Relaxed point defects in Hg2Ru2O7 (Fd-3m)

Each is one defect in a periodic cell, named by the atoms that it adds and removes. Nearby atoms may have rearranged, and its site needn't be the most stable one. Unless it was free, the lattice is the bulk crystal's, which may come from another functional.

One O vacancy (Hg16O55Ru16), relaxed in r2SCAN:
87
Lattice="10.2189 0 0 0 -10.2189 0 0 0 -10.2356" pbc="T T T"
Ru 2.553 -7.655 -10.225
Ru 5.113 -5.118 -10.226
Ru 7.652 -2.546 -10.232
Ru 0.013 -0.008 -10.232
O 8.942 -1.277 -9.572
O 3.833 -6.387 -9.454
O 6.442 -9.009 -9.029
O 9.512 -8.932 -8.95
O 1.224 -3.764 -9.028
O 8.372 -3.841 -8.951
O 3.306 -8.911 -8.925
O 1.308 -6.964 -8.925
O 6.359 -5.809 -8.928
O 4.361 -3.863 -8.925
O 6.392 -1.936 -8.936
O 1.273 -0.619 -8.937
O 8.942 -6.387 -8.276
O 3.832 -1.278 -8.334
Ru 2.554 -10.216 -7.673
Hg 7.692 -10.195 -7.682
Ru 0.016 -7.657 -7.673
Ru 7.649 -5.117 -7.674
Ru 5.111 -2.56 -7.673
Hg 10.192 -2.579 -7.681
Hg 5.059 -7.644 -7.64
Hg 2.605 -5.131 -7.639
O 1.314 -8.903 -6.962
O 6.351 -3.871 -6.962
O 3.832 -9.421 -6.397
O 8.942 -8.385 -6.397
O 0.77 -6.388 -6.396
O 6.894 -6.388 -6.399
O 8.942 -4.39 -6.397
O 3.832 -3.355 -6.397
O 1.93 -1.278 -6.398
O 5.735 -1.278 -6.397
O 8.942 -1.278 -6.397
O 6.35 -8.903 -5.833
O 1.313 -3.871 -5.832
Hg 2.605 -7.644 -5.155
Hg 5.059 -5.131 -5.155
Ru 5.11 -10.216 -5.121
Hg 10.191 -10.195 -5.112
Ru 7.648 -7.657 -5.121
Ru 0.015 -5.117 -5.12
Ru 2.554 -2.56 -5.121
Hg 7.691 -2.579 -5.113
O 8.941 -6.387 -4.518
O 3.832 -1.278 -4.461
O 4.358 -8.911 -3.87
O 6.356 -6.964 -3.869
O 1.305 -5.809 -3.867
O 3.304 -3.863 -3.869
O 1.272 -1.936 -3.858
O 6.391 -0.619 -3.858
O 1.222 -9.009 -3.765
O 8.371 -8.932 -3.844
O 6.44 -3.764 -3.766
O 9.511 -3.841 -3.844
O 3.831 -6.387 -3.341
O 8.941 -1.277 -3.223
Hg 2.573 -10.199 -2.554
Ru 5.112 -7.655 -2.569
Hg 10.188 -7.701 -2.556
Ru 2.551 -5.118 -2.569
Hg 7.694 -5.071 -2.556
Hg 5.09 -2.574 -2.554
Ru 0.012 -2.546 -2.562
Ru 7.652 -0.008 -2.562
O 6.389 -8.927 -1.936
O 1.274 -3.846 -1.935
O 8.942 -9.499 -1.279
O 3.832 -8.384 -1.279
O 1.966 -6.386 -1.279
O 5.699 -6.386 -1.28
O 8.942 -6.386 -1.279
O 3.832 -4.389 -1.279
O 8.942 -3.273 -1.279
O 0.659 -1.277 -1.28
O 3.832 -1.277 -1.279
O 7.005 -1.277 -1.279
O 1.275 -8.927 -0.623
O 6.39 -3.846 -0.624
Hg 5.091 -10.199 -0.005
Hg 7.695 -7.701 -0.003
Hg 10.189 -5.071 -0.002
Hg 2.574 -2.574 -0.005
